Relaxed surfaces of ScNiMg2 (Cmcm)

Miller indices refer to the conventional cell with roughly a = 3.4 Å, b = 24.8 Å, c = 3.8 Å. A slab's termination, or an adsorbate's site, needn't be the most stable one. Unless it was free, the lattice is the bulk crystal's, which may come from another functional.

A (010) slab with OH added as an adsorbate (HMg16Ni8OSc8), relaxed in RPBE with the first 16 atoms held:
34
Lattice="0 7.7168 0 -6.8552 -3.8584 0 0 0 25.4814" pbc="T T F"
Mg -3.428 -0.965 6.202
Mg -3.428 2.894 6.202
Mg 0 2.894 6.202
Mg 0 6.752 6.202
Mg -5.141 -2.894 7.983
Mg -5.141 0.965 7.983
Mg -1.714 0.965 7.983
Mg -1.714 4.823 7.983
Sc -3.428 -0.965 10.034
Sc -3.428 2.894 10.034
Sc 0 2.894 10.034
Sc 0 6.752 10.034
Ni -5.141 -2.894 10.716
Ni -5.141 0.965 10.716
Ni -1.714 0.965 10.716
Ni -1.714 4.823 10.716
Ni -1.714 2.881 12.248
Ni -5.138 -0.965 12.293
Ni -1.714 -0.95 12.253
Ni -5.145 2.893 12.293
Sc -6.849 0.963 12.915
Sc -3.434 4.821 12.915
Sc -6.854 -2.894 12.979
Sc -3.429 0.965 12.979
Mg -1.714 2.931 14.923
Mg -5.106 -0.972 15.041
Mg -5.176 2.886 15.041
Mg -1.714 6.701 14.96
Mg -3.428 4.751 16.777
Mg 0 4.751 16.777
Mg -3.362 1.049 16.905
Mg -0.065 1.049 16.905
O -1.714 0.783 18.03
H -1.714 -0.016 18.583

A (010) slab with H2O added as an adsorbate (H2Mg16Ni8OSc8), relaxed in RPBE with the first 16 atoms held:
35
Lattice="0 7.7168 0 -6.8552 -3.8584 0 0 0 25.4814" pbc="T T F"
Mg -3.428 -0.965 6.202
Mg -3.428 2.894 6.202
Mg 0 2.894 6.202
Mg 0 6.752 6.202
Mg -5.141 -2.894 7.983
Mg -5.141 0.965 7.983
Mg -1.714 0.965 7.983
Mg -1.714 4.823 7.983
Sc -3.428 -0.965 10.034
Sc -3.428 2.894 10.034
Sc 0 2.894 10.034
Sc 0 6.752 10.034
Ni -5.141 -2.894 10.716
Ni -5.141 0.965 10.716
Ni -1.714 0.965 10.716
Ni -1.714 4.823 10.716
Ni -5.147 -0.959 12.271
Ni -5.145 2.891 12.265
Ni -1.709 2.899 12.271
Ni -1.71 6.75 12.265
Sc -3.412 0.965 12.944
Sc -3.443 4.823 12.944
Sc 0 4.823 12.936
Sc 0 0.969 12.963
Mg -5.175 -0.886 15.014
Mg -5.11 2.838 14.969
Mg -1.68 2.972 15.014
Mg -1.746 6.697 14.969
Mg 0 0.858 16.687
Mg -3.304 0.991 16.755
Mg -3.551 4.85 16.755
Mg 0 5.032 16.876
H -6.084 -0.376 18.805
H -0.771 3.483 18.805
O 0 4.093 18.827

A (010) slab with H2O added as an adsorbate (H2Mg16Ni8OSc8), relaxed in RPBE with the first 16 atoms held:
35
Lattice="0 7.7168 0 -6.8552 -3.8584 0 0 0 25.4814" pbc="T T F"
Mg -3.428 -0.965 6.202
Mg -3.428 2.894 6.202
Mg 0 2.894 6.202
Mg 0 6.752 6.202
Mg -5.141 -2.894 7.983
Mg -5.141 0.965 7.983
Mg -1.714 0.965 7.983
Mg -1.714 4.823 7.983
Sc -3.428 -0.965 10.034
Sc -3.428 2.894 10.034
Sc 0 2.894 10.034
Sc 0 6.752 10.034
Ni -5.141 -2.894 10.716
Ni -5.141 0.965 10.716
Ni -1.714 0.965 10.716
Ni -1.714 4.823 10.716
Ni -5.145 -0.969 12.268
Ni -1.711 -0.96 12.266
Ni -5.145 2.898 12.268
Ni -1.711 2.89 12.266
Sc -0.004 0.965 12.936
Sc -3.413 4.823 12.948
Sc -3.441 0.965 12.95
Sc -0.001 4.823 12.953
Mg -5.154 -1.017 14.984
Mg -1.705 -0.91 14.993
Mg -1.705 2.839 14.993
Mg -5.154 2.946 14.984
Mg -3.566 0.965 16.706
Mg -0.018 4.823 16.72
Mg -6.781 -2.894 16.842
Mg -3.328 4.823 16.756
O -0.487 0.965 18.936
H -1.068 0.188 19.079
H -1.068 1.741 19.079
